Relaxed structures: I4/mmm Hf3Te2(001) on Pa-3 FeS2(100)

2 cells of Hf3Te2(001) on 1 of FeS2(100), with [110] along [010]; the film is strained by +3.5% and +3.5% in the plane and −2.1% along its normal. The learned potential PET-MAD placed the film on the substrate, for up to three pairs of terminations. DFT then relaxed up to 6 Å on each side of the interface, with the rest of the substrate held and the rest of the film rigid, and the same atoms of each slab alone.

The interface (18 Fe, 12 Hf, 36 S and 8 Te atoms), relaxed in r2SCAN+rVV10:
74
Lattice="5.3892 0 0 0 5.3892 0 0 0 53.76" pbc="T T F"
S 4.743 2.061 7.239
S 3.337 4.755 7.242
Fe 5.34 0.066 7.959
Fe 2.745 2.758 7.959
S 2.064 0.661 8.378
S 0.63 3.357 8.376
S 4.77 0.629 9.91
S 3.316 3.322 9.91
Fe 5.384 2.689 10.522
Fe 2.704 5.382 10.523
S 2.068 2.064 11.138
S 0.629 4.759 11.138
S 4.77 2.075 12.582
S 3.314 4.77 12.582
Fe 0 0 13.201
Fe 2.695 2.695 13.201
S 2.075 0.619 13.82
S 0.619 3.314 13.82
S 4.77 0.619 15.276
S 3.314 3.314 15.276
Fe 2.695 0 15.896
Fe 0 2.695 15.896
S 2.075 2.075 16.515
S 0.619 4.77 16.515
S 4.77 2.075 17.971
S 3.314 4.77 17.971
Fe 0 0 18.59
Fe 2.695 2.695 18.59
S 2.075 0.619 19.209
S 0.619 3.314 19.209
S 4.77 0.619 20.666
S 3.314 3.314 20.666
Fe 2.695 0 21.285
Fe 0 2.695 21.285
S 2.075 2.075 21.904
S 0.619 4.77 21.904
S 4.77 2.075 23.36
S 3.314 4.77 23.36
Fe 0 0 23.979
Fe 2.695 2.695 23.979
S 2.075 0.619 24.598
S 0.619 3.314 24.598
S 4.767 0.624 26.048
S 3.317 3.318 26.048
Fe 2.695 0 26.673
Fe 0 2.695 26.673
S 2.066 2.068 27.283
S 0.629 4.763 27.284
S 4.74 2.047 28.767
S 3.344 4.742 28.767
Fe 2.653 2.651 29.311
Fe 0.041 5.345 29.311
S 2.109 0.628 29.967
S 0.586 3.323 29.967
Te 5.18 0.511 31.851
Te 2.902 3.206 31.851
Hf 2.56 0.488 32.942
Hf 0.134 3.182 32.942
Hf 5.36 0.456 34.735
Hf 2.723 3.151 34.735
Hf 2.694 0.467 36.388
Hf 0 3.162 36.388
Te 5.386 0.465 37.676
Te 2.692 3.159 37.676
Te 2.693 0.463 40.72
Te 5.388 3.158 40.72
Hf 0.002 0.466 42.008
Hf 2.697 3.161 42.008
Hf 2.698 0.465 43.657
Hf 0.003 3.16 43.657
Hf 0 0.465 45.298
Hf 2.695 3.16 45.298
Te 2.696 0.463 46.591
Te 0.001 3.157 46.591

The slab of Pa-3 FeS2(100) alone (18 Fe and 36 S atoms), relaxed in r2SCAN+rVV10:
54
Lattice="5.3892 0 0 0 5.3892 0 0 0 35.84" pbc="T T F"
S 4.743 2.061 6.568
S 3.337 4.755 6.571
Fe 5.34 0.066 7.288
Fe 2.745 2.758 7.288
S 2.064 0.661 7.707
S 0.63 3.357 7.705
S 4.77 0.629 9.239
S 3.316 3.322 9.239
Fe 5.384 2.689 9.851
Fe 2.704 5.382 9.852
S 2.068 2.064 10.467
S 0.629 4.759 10.467
S 4.77 2.075 11.911
S 3.314 4.77 11.911
Fe 0 0 12.53
Fe 2.695 2.695 12.53
S 2.075 0.619 13.149
S 0.619 3.314 13.149
S 4.77 0.619 14.605
S 3.314 3.314 14.605
Fe 2.695 0 15.225
Fe 0 2.695 15.225
S 2.075 2.075 15.844
S 0.619 4.77 15.844
S 4.77 2.075 17.3
S 3.314 4.77 17.3
Fe 0 0 17.919
Fe 2.695 2.695 17.919
S 2.075 0.619 18.538
S 0.619 3.314 18.538
S 4.77 0.619 19.995
S 3.314 3.314 19.995
Fe 2.695 0 20.614
Fe 0 2.695 20.614
S 2.075 2.075 21.233
S 0.619 4.77 21.233
S 4.77 2.075 22.689
S 3.314 4.77 22.689
Fe 0 0 23.308
Fe 2.695 2.695 23.308
S 2.075 0.619 23.927
S 0.619 3.314 23.927
S 4.765 0.623 25.376
S 3.32 3.317 25.375
Fe 0.002 2.694 26.003
Fe 2.693 5.388 26.003
S 2.071 2.067 26.615
S 0.624 4.762 26.615
S 4.764 2.04 28.133
S 3.32 4.735 28.133
Fe 2.651 2.631 28.591
Fe 0.044 5.326 28.591
S 2.052 0.656 29.297
S 0.642 3.35 29.297

The strained slab of I4/mmm Hf3Te2(001) alone (12 Hf and 8 Te atoms), relaxed in r2SCAN+rVV10:
20
Lattice="5.3892 0 0 0 5.3892 0 0 0 28" pbc="T T F"
Te 5.388 0.463 6.581
Te 2.694 3.157 6.581
Hf 2.694 0.463 7.907
Hf 5.388 3.157 7.907
Hf 5.388 0.462 9.532
Hf 2.694 3.157 9.532
Hf 2.694 0.463 11.19
Hf 5.388 3.158 11.19
Te 5.386 0.46 12.478
Te 2.692 3.155 12.478
Te 2.693 0.459 15.522
Te 5.387 3.153 15.522
Hf 0.002 0.462 16.81
Hf 2.697 3.157 16.81
Hf 2.697 0.461 18.459
Hf 0.003 3.156 18.459
Hf 0 0.461 20.1
Hf 2.695 3.155 20.1
Te 2.696 0.459 21.392
Te 0.001 3.153 21.392
